Relaxed structures from a DFT study of Ag on Al's site at the 1/2⟨110⟩ 60° dislocation in Al (Fm-3m)

They can include metastable forms and reference structures, such as a clean host or a free molecule. Learned potentials proposed many of the starting structures, and made any amorphous part.

The defect in the dipole's cell (AgAl629), relaxed in PBEsol with the first 420 atoms held:
630
Lattice="43.3893 0 -0.7098 1.2841 27.7781 0.7352 0 0 8.5178" pbc="T T T"
Al 20.826 1.059 -0.305
Al 42.283 10.453 -0.291
Al 22.583 3.271 -0.233
Al 24.313 5.518 -0.17
Al 40.767 8.048 -0.192
Al 37.442 10.248 -0.186
Al 29.294 5.449 -0.14
Al 34.268 5.519 -0.109
Al 39.254 5.678 -0.104
Al 26.018 7.792 -0.125
Al 30.944 7.769 -0.119
Al 21.109 7.94 -0.125
Al 35.867 7.873 -0.133
Al 27.684 10.086 -0.096
Al 32.569 10.109 -0.125
Al 22.811 10.21 -0.08
Al 42.734 3.523 -0.03
Al 24.48 12.485 -0.044
Al 26.127 14.764 -0.018
Al 2.209 8.272 0.344
Al 3.698 10.674 0.251
Al 23.665 24.211 0.286
Al 0.896 5.864 0.652
Al 2.873 1.386 0.794
Al 4.491 3.717 0.83
Al 8.019 1.49 0.991
Al 23.372 0.953 1.127
Al 18.273 1.177 1.109
Al 13.153 1.408 1.09
Al 9.747 3.768 1.118
Al 6.125 5.994 1.135
Al 25.104 3.194 1.203
Al 20.053 3.373 1.179
Al 14.944 3.61 1.175
Al 21.814 5.596 1.242
Al 43.195 8.152 1.166
Al 39.868 10.345 1.187
Al 26.805 5.466 1.262
Al 31.78 5.468 1.298
Al 36.758 5.592 1.316
Al 16.768 5.804 1.251
Al 41.759 5.77 1.322
Al 11.492 6.012 1.274
Al 28.48 7.762 1.299
Al 33.406 7.808 1.298
Al 23.559 7.853 1.292
Al 18.676 8.045 1.302
Al 38.322 7.954 1.264
Al 13.914 8.303 1.338
Al 25.244 10.131 1.331
Al 30.127 10.079 1.312
Al 35.008 10.167 1.269
Al 9.278 8.399 1.398
Al 20.391 10.314 1.353
Al 15.6 10.571 1.396
Al 26.9 12.42 1.358
Al 22.07 12.585 1.393
Al 17.28 12.84 1.433
Al 23.725 14.857 1.426
Al 10.841 10.766 1.463
Al 12.485 13.056 1.479
Al 18.94 15.113 1.468
Al 14.131 15.335 1.505
Al 9.285 15.421 1.545
Al 20.624 17.385 1.509
Al 15.8 17.611 1.541
Al 2.543 26.828 1.519
Al 4.59 8.361 1.597
Al 6.091 10.733 1.584
Al 7.673 13.087 1.55
Al 4.438 15.35 1.617
Al 6.042 17.709 1.586
Al 10.927 17.733 1.557
Al 22.338 19.655 1.564
Al 17.502 19.881 1.586
Al 12.593 20.028 1.586
Al 7.667 20.05 1.58
Al 19.306 22.127 1.638
Al 4.342 22.299 1.57
Al 14.298 22.302 1.631
Al 9.317 22.37 1.6
Al 5.97 24.639 1.578
Al 7.621 26.969 1.622
Al 2.851 12.971 1.67
Al 21.102 24.333 1.704
Al 16.026 24.549 1.694
Al 10.992 24.67 1.651
Al 12.698 26.944 1.728
Al 1.298 10.569 1.763
Al 22.895 26.523 1.777
Al 17.784 26.762 1.766
Al 1.9 3.621 2.147
Al 0.314 1.288 2.159
Al 3.465 5.945 2.217
Al 5.437 1.463 2.298
Al 7.12 3.751 2.441
Al 43.83 12.869 2.449
Al 20.826 1.059 2.534
Al 15.714 1.298 2.523
Al 10.59 1.477 2.476
Al 42.283 10.453 2.548
Al 22.583 3.271 2.606
Al 17.508 3.488 2.596
Al 12.357 3.721 2.583
Al 40.767 8.048 2.648
Al 29.294 5.449 2.7
Al 24.312 5.518 2.669
Al 34.268 5.519 2.73
Al 19.304 5.694 2.663
Al 39.254 5.678 2.736
Al 14.176 5.92 2.684
Al 8.78 6.023 2.666
Al 26.018 7.792 2.714
Al 30.943 7.769 2.72
Al 21.109 7.94 2.714
Al 35.867 7.873 2.706
Al 16.274 8.166 2.736
Al 27.684 10.086 2.743
Al 32.569 10.109 2.714
Al 37.442 10.248 2.653
Al 42.734 3.523 2.809
Al 11.592 8.408 2.785
Al 22.811 10.21 2.76
Al 17.988 10.436 2.791
Al 13.221 10.698 2.846
Al 24.48 12.485 2.796
Al 19.672 12.708 2.832
Al 26.127 14.764 2.822
Al 6.946 8.365 2.88
Al 8.466 10.761 2.934
Al 14.886 12.964 2.875
Al 10.078 13.096 2.929
Al 21.332 14.981 2.868
Al 16.541 15.235 2.907
Al 11.711 15.399 2.942
Al 23.012 17.25 2.905
Al 18.22 17.507 2.947
Al 5.264 13.044 3.023
Al 6.861 15.402 2.995
Al 3.602 17.651 3.031
Al 8.484 17.739 2.988
Al 13.367 17.689 2.969
Al 19.935 19.776 2.998
Al 5.204 20.01 3.003
Al 15.051 19.967 3.008
Al 10.131 20.057 3.002
Al 6.83 22.35 3.002
Al 11.806 22.353 3.037
Al 3.457 24.572 2.968
Al 8.481 24.676 3.034
Al 5.082 26.911 2.983
Al 3.698 10.674 3.091
Al 2.017 15.271 3.087
Al 21.842 22.017 3.05
Al 16.796 22.224 3.058
Al 23.665 24.211 3.125
Al 18.557 24.448 3.121
Al 13.506 24.626 3.097
Al 10.161 26.978 3.105
Al 2.209 8.272 3.184
Al 20.337 26.644 3.191
Al 15.237 26.868 3.173
Al 0.896 5.864 3.491
Al 2.873 1.386 3.633
Al 4.491 3.717 3.669
Al 8.019 1.49 3.83
Al 18.273 1.177 3.948
Al 13.153 1.408 3.929
Al 23.372 0.953 3.966
Al 25.104 3.194 4.042
Al 20.053 3.373 4.018
Al 14.944 3.61 4.014
Al 9.747 3.768 3.958
Al 6.125 5.994 3.974
Al 43.195 8.152 4.005
Al 39.868 10.345 4.027
Al 26.805 5.466 4.102
Al 31.78 5.468 4.137
Al 21.814 5.596 4.082
Al 16.768 5.804 4.09
Al 11.492 6.012 4.114
Al 28.48 7.762 4.138
Al 33.406 7.808 4.137
Al 23.559 7.853 4.131
Al 18.676 8.045 4.142
Al 38.322 7.954 4.104
Al 35.008 10.167 4.108
Al 36.758 5.592 4.155
Al 41.759 5.77 4.161
Al 13.914 8.303 4.177
Al 9.278 8.399 4.238
Al 25.244 10.131 4.17
Al 30.127 10.079 4.152
Al 20.391 10.314 4.192
Al 15.6 10.571 4.235
Al 26.9 12.42 4.197
Al 22.07 12.585 4.233
Al 10.841 10.766 4.302
Al 17.28 12.84 4.272
Al 12.485 13.056 4.318
Al 23.725 14.857 4.265
Al 18.94 15.113 4.308
Al 14.131 15.335 4.344
Al 20.624 17.385 4.349
Al 4.59 8.361 4.436
Al 6.091 10.733 4.423
Al 7.673 13.087 4.389
Al 9.285 15.421 4.384
Al 15.8 17.611 4.38
Al 6.042 17.709 4.425
Al 10.927 17.733 4.397
Al 22.338 19.655 4.403
Al 17.502 19.881 4.426
Al 12.593 20.028 4.425
Al 7.667 20.05 4.419
Al 4.342 22.299 4.409
Al 9.317 22.37 4.44
Al 5.97 24.639 4.417
Al 2.543 26.828 4.358
Al 2.851 12.971 4.509
Al 4.438 15.35 4.456
Al 19.306 22.127 4.477
Al 14.298 22.302 4.47
Al 21.102 24.333 4.543
Al 16.026 24.549 4.533
Al 10.992 24.67 4.49
Al 7.621 26.969 4.461
Al 1.298 10.569 4.602
Al 22.895 26.523 4.617
Al 17.784 26.762 4.605
Al 12.698 26.944 4.567
Al 0.314 1.288 4.998
Al 1.9 3.621 4.986
Al 5.437 1.463 5.137
Al 3.465 5.945 5.056
Al 10.59 1.477 5.316
Al 7.12 3.751 5.281
Al 43.83 12.869 5.289
Al 20.826 1.059 5.374
Al 15.714 1.298 5.362
Al 22.583 3.271 5.445
Al 17.508 3.488 5.436
Al 12.357 3.721 5.422
Al 42.283 10.453 5.387
Al 29.294 5.449 5.539
Al 24.312 5.518 5.508
Al 19.304 5.694 5.502
Al 14.176 5.92 5.523
Al 8.78 6.023 5.506
Al 35.867 7.873 5.545
Al 40.767 8.048 5.487
Al 37.442 10.248 5.493
Al 42.734 3.523 5.648
Al 34.268 5.519 5.57
Al 39.254 5.678 5.575
Al 26.018 7.792 5.553
Al 30.944 7.769 5.56
Al 21.109 7.94 5.553
Al 16.274 8.166 5.576
Al 11.592 8.408 5.624
Al 27.684 10.086 5.582
Al 32.569 10.109 5.554
Al 22.811 10.21 5.599
Al 17.988 10.436 5.63
Al 24.48 12.485 5.635
Al 6.946 8.365 5.72
Al 13.221 10.698 5.685
Al 19.672 12.708 5.671
Al 14.886 12.964 5.714
Al 26.127 14.764 5.661
Al 21.332 14.981 5.707
Al 16.541 15.235 5.746
Al 23.012 17.25 5.744
Al 8.466 10.761 5.773
Al 10.078 13.096 5.768
Al 6.861 15.402 5.835
Al 11.711 15.399 5.781
Al 18.22 17.507 5.787
Al 8.484 17.739 5.827
Al 13.367 17.689 5.809
Al 19.935 19.776 5.837
Al 5.204 20.01 5.842
Al 15.051 19.967 5.847
Al 10.131 20.057 5.841
Al 6.83 22.35 5.841
Al 3.457 24.572 5.807
Al 5.082 26.911 5.823
Al 3.698 10.674 5.93
Al 5.264 13.044 5.863
Al 2.017 15.271 5.926
Al 3.602 17.651 5.871
Al 21.842 22.017 5.889
Al 16.796 22.224 5.897
Al 11.806 22.353 5.877
Al 13.506 24.626 5.936
Al 8.481 24.676 5.873
Al 10.161 26.978 5.945
Al 2.209 8.272 6.023
Al 23.665 24.211 5.965
Al 18.557 24.448 5.96
Al 20.337 26.644 6.031
Al 15.237 26.868 6.012
Al 0.896 5.864 6.33
Al 2.873 1.386 6.472
Al 4.491 3.717 6.508
Al 8.019 1.49 6.669
Al 23.372 0.953 6.806
Al 18.273 1.177 6.787
Al 13.153 1.408 6.769
Al 9.747 3.768 6.797
Al 6.125 5.994 6.814
Al 43.195 8.152 6.845
Al 25.104 3.194 6.882
Al 20.053 3.373 6.858
Al 14.944 3.61 6.853
Al 26.805 5.466 6.941
Al 21.814 5.596 6.921
Al 16.768 5.804 6.929
Al 38.322 7.954 6.943
Al 35.008 10.167 6.948
Al 39.868 10.345 6.866
Al 31.78 5.468 6.976
Al 36.758 5.592 6.995
Al 41.759 5.77 7
Al 11.493 6.012 6.953
Al 28.48 7.762 6.977
Al 33.406 7.808 6.976
Al 23.559 7.853 6.971
Al 18.676 8.045 6.981
Al 13.914 8.303 7.016
Al 25.244 10.131 7.01
Al 30.127 10.079 6.991
Al 20.391 10.314 7.032
Al 26.9 12.42 7.037
Al 9.278 8.399 7.077
Al 15.6 10.571 7.074
Al 10.841 10.766 7.142
Al 22.07 12.585 7.072
Al 17.28 12.84 7.112
Al 23.725 14.857 7.105
Al 18.94 15.113 7.147
Al 7.673 13.087 7.228
Al 12.485 13.056 7.157
Al 14.131 15.335 7.183
Al 9.285 15.421 7.223
Al 20.624 17.385 7.188
Al 15.8 17.611 7.219
Al 10.927 17.733 7.236
Al 22.338 19.655 7.243
Al 4.342 22.299 7.248
Al 2.543 26.828 7.197
Al 4.59 8.361 7.275
Al 6.091 10.733 7.262
Al 2.851 12.971 7.348
Al 4.438 15.35 7.295
Al 6.042 17.709 7.265
Al 17.502 19.881 7.265
Al 12.593 20.028 7.264
Al 7.667 20.05 7.258
Al 19.306 22.127 7.316
Al 14.298 22.302 7.31
Al 9.317 22.37 7.279
Al 5.97 24.639 7.256
Al 10.992 24.67 7.33
Al 7.621 26.969 7.301
Al 1.298 10.569 7.442
Al 21.102 24.333 7.382
Al 16.026 24.549 7.372
Al 17.784 26.762 7.445
Al 12.698 26.944 7.406
Al 22.895 26.523 7.456
Al 0.314 1.288 7.838
Al 1.9 3.621 7.826
Al 3.465 5.945 7.895
Al 5.437 1.463 7.977
Al 7.12 3.751 8.12
Al 43.83 12.869 8.128
Al 15.714 1.298 8.202
Al 10.59 1.477 8.155
Al 17.508 3.488 8.275
Al 12.357 3.721 8.262
Al 19.304 5.694 8.341
Al 8.78 6.023 8.345
Al 14.176 5.92 8.362
Al 16.274 8.166 8.415
Al 11.592 8.408 8.464
Al 17.988 10.436 8.47
Al 13.221 10.698 8.524
Al 19.672 12.708 8.511
Al 21.332 14.981 8.546
Al 6.946 8.365 8.559
Al 8.466 10.761 8.613
Al 14.886 12.964 8.553
Al 10.078 13.096 8.607
Al 16.541 15.235 8.586
Al 11.711 15.399 8.621
Al 23.012 17.25 8.583
Al 18.22 17.507 8.626
Al 13.367 17.689 8.648
Al 3.457 24.572 8.647
Al 5.264 13.044 8.702
Al 6.861 15.402 8.674
Al 3.602 17.651 8.71
Al 8.484 17.739 8.667
Al 19.935 19.776 8.677
Al 5.204 20.01 8.681
Al 15.051 19.967 8.687
Al 10.131 20.057 8.68
Al 21.842 22.017 8.728
Al 16.796 22.224 8.737
Al 6.83 22.35 8.681
Al 11.806 22.353 8.716
Al 8.481 24.676 8.713
Al 5.082 26.911 8.662
Al 2.017 15.271 8.766
Al 18.557 24.448 8.8
Al 13.506 24.626 8.776
Al 10.161 26.978 8.784
Al 20.337 26.644 8.87
Al 15.237 26.868 8.852
Al 25.912 0.876 -0.27
Al 39.01 12.647 -0.263
Al 30.991 0.844 -0.156
Al 27.617 3.15 -0.192
Al 34.174 12.466 -0.158
Al 32.641 3.178 -0.112
Al 37.667 3.329 -0.064
Al 29.326 12.397 -0.084
Al 30.942 14.732 -0.093
Al 36.061 0.989 -0.048
Al 41.153 1.188 0
Al 29.342 19.411 0.051
Al 27.097 21.809 0.179
Al 32.453 21.83 0.249
Al 28.851 24.05 0.335
Al 25.456 26.414 0.367
Al 30.586 26.329 0.456
Al 34.113 24.093 0.684
Al 35.735 26.418 0.689
Al 39.266 24.296 0.801
Al 44.331 24.49 0.824
Al 40.85 26.632 0.764
Al 37.745 21.945 0.862
Al 42.752 22.14 0.865
Al 42.991 15.172 1.016
Al 39.715 17.368 1.046
Al 41.231 19.769 0.95
Al 41.421 12.757 1.096
Al 38.171 14.95 1.142
Al 36.41 19.529 1.133
Al 28.448 0.843 1.189
Al 36.594 12.546 1.213
Al 34.915 17.143 1.202
Al 33.526 0.903 1.326
Al 30.131 3.141 1.268
Al 35.151 3.245 1.336
Al 31.751 12.417 1.303
Al 33.349 14.772 1.272
Al 38.608 1.087 1.398
Al 40.196 3.425 1.369
Al 28.534 14.722 1.37
Al 30.145 17.054 1.359
Al 31.673 19.459 1.396
Al 25.39 17.122 1.453
Al 27.024 19.41 1.506
Al 1.168 17.569 1.649
Al 2.744 19.945 1.596
Al 29.801 21.792 1.617
Al 24.425 21.9 1.615
Al 26.245 24.102 1.71
Al 31.474 24.062 1.816
Al 28.017 26.343 1.817
Al 33.169 26.348 2.023
Al 35.19 21.852 2.187
Al 36.722 24.198 2.188
Al 41.809 24.396 2.234
Al 38.297 26.532 2.158
Al 43.391 26.734 2.203
Al 43.679 19.862 2.332
Al 40.255 22.048 2.292
Al 42.132 17.473 2.407
Al 38.809 19.666 2.443
Al 40.58 15.062 2.497
Al 37.315 17.246 2.543
Al 25.91 0.878 2.57
Al 27.618 3.15 2.648
Al 39.009 12.648 2.577
Al 35.762 14.845 2.628
Al 30.99 0.845 2.684
Al 32.64 3.177 2.727
Al 34.174 12.467 2.682
Al 30.939 14.728 2.746
Al 32.519 17.079 2.705
Al 34.021 19.44 2.683
Al 36.063 0.988 2.792
Al 41.154 1.189 2.84
Al 37.669 3.329 2.774
Al 29.326 12.396 2.756
Al 27.77 17.051 2.833
Al 29.335 19.411 2.887
Al 24.701 19.518 2.959
Al 27.097 21.806 3.016
Al 1.854 22.226 2.989
Al 32.476 21.817 3.088
Al 28.848 24.051 3.173
Al 25.455 26.415 3.207
Al 30.58 26.331 3.294
Al 34.13 24.069 3.512
Al 35.734 26.426 3.527
Al 39.269 24.296 3.64
Al 40.846 26.631 3.603
Al 37.723 21.953 3.697
Al 42.752 22.139 3.704
Al 44.33 24.488 3.662
Al 41.237 19.767 3.793
Al 41.421 12.758 3.935
Al 42.992 15.171 3.855
Al 39.719 17.365 3.888
Al 28.447 0.843 4.029
Al 38.17 14.951 3.983
Al 34.915 17.138 4.042
Al 36.392 19.554 3.967
Al 30.13 3.141 4.108
Al 31.751 12.416 4.144
Al 36.594 12.547 4.053
Al 33.35 14.773 4.111
Al 33.526 0.902 4.167
Al 38.608 1.086 4.239
Al 35.151 3.245 4.176
Al 40.196 3.425 4.208
Al 28.534 14.721 4.21
Al 30.145 17.054 4.198
Al 31.664 19.451 4.23
Al 25.391 17.123 4.293
Al 27.025 19.411 4.348
Al 2.743 19.945 4.436
Al 1.169 17.568 4.489
Al 29.812 21.793 4.453
Al 24.425 21.9 4.454
Al 26.247 24.101 4.549
Al 31.477 24.069 4.649
Al 28.015 26.345 4.658
Al 33.172 26.343 4.855
Al 36.712 24.2 5.016
Al 38.295 26.532 4.997
Al 43.392 26.734 5.041
Al 35.174 21.856 5.05
Al 40.253 22.049 5.127
Al 41.81 24.396 5.073
Al 42.132 17.474 5.248
Al 43.679 19.863 5.172
Al 40.58 15.062 5.336
Al 38.799 19.67 5.278
Al 25.912 0.877 5.41
Al 39.009 12.647 5.416
Al 37.309 17.254 5.382
Al 30.991 0.844 5.523
Al 27.618 3.15 5.488
Al 34.174 12.467 5.522
Al 35.76 14.846 5.47
Al 32.518 17.079 5.545
Al 34.01 19.436 5.511
Al 36.061 0.987 5.631
Al 32.64 3.178 5.567
Al 37.668 3.328 5.614
Al 29.325 12.396 5.594
Al 30.94 14.73 5.587
Al 41.154 1.188 5.679
Al 27.771 17.052 5.674
Al 29.341 19.413 5.729
Al 24.701 19.518 5.799
Al 1.854 22.226 5.827
Al 27.103 21.809 5.856
Al 32.443 21.811 5.914
Al 28.855 24.052 6.011
Al 25.455 26.415 6.047
Al 30.587 26.33 6.134
Al 34.1 24.073 6.349
Al 35.73 26.414 6.367
Al 40.851 26.633 6.442
Al 37.737 21.963 6.53
Al 42.752 22.139 6.543
Al 39.267 24.298 6.48
Al 44.331 24.489 6.502
Al 41.231 19.771 6.63
Al 42.99 15.172 6.695
Al 39.715 17.367 6.725
Al 41.421 12.758 6.775
Al 38.171 14.948 6.82
Al 36.38 19.578 6.806
Al 28.45 0.841 6.868
Al 30.13 3.142 6.947
Al 36.594 12.545 6.891
Al 34.914 17.155 6.886
Al 33.526 0.896 7.005
Al 35.151 3.244 7.016
Al 40.196 3.425 7.047
Al 31.752 12.417 6.982
Al 28.535 14.723 7.048
Al 33.351 14.774 6.952
Al 30.147 17.057 7.039
Al 38.609 1.087 7.078
Al 25.39 17.123 7.132
Al 31.677 19.457 7.08
Al 27.026 19.411 7.187
Al 1.168 17.57 7.329
Al 2.744 19.945 7.275
Al 29.797 21.789 7.294
Al 24.429 21.901 7.294
Al 26.248 24.103 7.388
Al 31.462 24.066 7.496
Al 28.02 26.343 7.497
Al 33.174 26.335 7.698
Al 38.301 26.535 7.837
Ag 35.181 21.92 7.911
Al 36.721 24.201 7.861
Al 41.807 24.396 7.912
Al 43.394 26.734 7.881
Al 43.677 19.863 8.01
Al 40.249 22.05 7.966
Al 42.128 17.475 8.086
Al 38.8 19.666 8.11
Al 40.579 15.063 8.175
Al 37.309 17.251 8.215
Al 35.761 14.846 8.306
Al 32.524 17.088 8.387
Al 34.03 19.482 8.364
Al 27.771 17.051 8.511
Al 24.701 19.518 8.638
Al 1.854 22.226 8.667
